Relaxed structures: CdSe/CdSe0.6875Te0.3125 on CdSe(001)

Each layer is strained to the substrate's lattice, and an alloy is one quasirandom cell.

Bulk CdSe0.6875Te0.3125, strained in its (001) plane (16 Cd, 11 Se and 5 Te atoms), relaxed in r2SCAN+rVV10:
32
Lattice="8.6479 0 0 0 8.6479 0 0 0 12.8465" pbc="T T T"
Cd 0.098 0.092 0.816
Cd 0.002 4.237 0.893
Cd 4.219 8.646 0.918
Cd 4.327 4.319 0.99
Se 2.13 0.01 2.505
Te 6.51 0.011 2.496
Se 2.138 4.311 2.493
Se 6.512 4.311 2.498
Cd 2.162 2.157 4.041
Cd 2.154 6.488 4.024
Cd 6.493 6.396 4.134
Cd 6.484 2.25 4.155
Se 0.036 2.15 5.62
Se 4.286 2.15 5.621
Se 0.036 6.498 5.618
Se 4.287 6.496 5.62
Cd 0.1 4.326 7.108
Cd 4.225 4.316 7.128
Cd 0.003 0 7.178
Cd 4.319 0.008 7.196
Se 2.15 0.024 8.741
Se 6.497 0.031 8.734
Te 6.498 4.3 8.748
Se 2.151 4.297 8.752
Cd 2.16 6.481 10.232
Cd 2.076 2.165 10.331
Cd 6.488 6.586 10.342
Cd 6.578 2.07 10.441
Se 0.039 2.177 12.043
Te 4.291 2.173 12.041
Te 0.037 6.474 12.045
Te 4.288 6.47 12.043

A superlattice of the two layers (48 Cd, 42 Se and 6 Te atoms), relaxed in r2SCAN:
96
Lattice="8.6479 0 0 0 8.6479 0 0 0 37.6148" pbc="T T T"
Cd 0.001 8.644 0.734
Cd 4.322 8.635 0.715
Cd 0.017 4.326 0.78
Cd 4.306 4.338 0.759
Se 2.168 4.328 2.317
Se 6.48 4.328 2.281
Se 2.167 8.644 2.27
Se 6.48 8.644 2.262
Cd 2.165 2.149 3.822
Cd 6.482 2.158 3.809
Cd 2.163 6.499 3.829
Cd 6.484 6.491 3.816
Se 8.644 2.16 5.348
Se 4.328 2.16 5.355
Se 4.327 6.49 5.359
Se 8.644 6.49 5.355
Cd 4.325 0.002 6.896
Cd 8.646 0.003 6.891
Cd 4.324 4.323 6.892
Cd 8.647 4.323 6.887
Se 2.16 0.003 8.427
Se 6.487 0.003 8.427
Se 2.16 4.324 8.427
Se 6.487 4.324 8.427
Cd 2.161 2.162 9.967
Cd 6.486 2.161 9.965
Cd 2.159 6.489 9.964
Cd 6.487 6.49 9.962
Se 4.325 2.156 11.502
Se 8.645 2.157 11.503
Se 4.325 6.494 11.497
Se 8.645 6.494 11.502
Cd 4.333 4.327 13.024
Cd 8.636 4.325 13.028
Cd 8.647 0.001 13.052
Cd 4.325 8.647 13.05
Se 2.162 4.328 14.539
Se 6.484 4.329 14.578
Se 2.162 8.645 14.59
Se 6.485 8.646 14.596
Cd 2.178 2.186 16.093
Cd 6.47 2.169 16.121
Cd 2.16 6.462 16.106
Cd 6.487 6.481 16.136
Se 0.013 2.199 17.636
Se 4.31 2.193 17.662
Se 0.013 6.455 17.657
Se 4.31 6.451 17.653
Cd 0.077 0.011 19.12
Cd 4.242 8.641 19.138
Cd 0 4.318 19.24
Cd 4.327 4.326 19.253
Se 2.162 4.328 20.792
Se 6.488 4.327 20.802
Se 2.157 8.642 20.754
Te 6.487 8.641 20.787
Cd 2.165 2.145 22.308
Cd 2.171 6.501 22.325
Cd 6.481 2.242 22.437
Cd 6.476 6.402 22.454
Se 0.041 2.148 23.903
Se 4.282 2.146 23.914
Se 0.04 6.5 23.915
Se 4.283 6.497 23.951
Cd 0.093 4.321 25.411
Cd 4.228 4.304 25.445
Cd 0.004 0.003 25.482
Cd 4.32 0.016 25.515
Se 2.147 0.024 27.059
Se 6.502 0.035 27.051
Se 2.145 4.292 27.065
Te 6.5 4.297 27.071
Cd 2.16 6.478 28.553
Cd 2.083 2.163 28.657
Cd 6.485 6.59 28.668
Cd 6.579 2.067 28.776
Se 0.046 2.173 30.373
Te 4.291 2.165 30.378
Te 0.038 6.48 30.373
Te 4.285 6.473 30.375
Cd 0.11 0.092 32.006
Cd 0.001 4.239 32.066
Cd 4.207 8.642 32.116
Cd 4.331 4.318 32.171
Se 2.126 0.015 33.729
Te 6.513 0.014 33.68
Se 2.137 4.306 33.672
Se 6.518 4.303 33.674
Cd 2.141 6.465 35.227
Cd 2.159 2.18 35.263
Cd 6.487 2.247 35.348
Cd 6.508 6.394 35.31
Se 0.023 2.183 36.845
Se 4.3 2.183 36.833
Se 0.024 6.463 36.833
Se 4.303 6.465 36.788
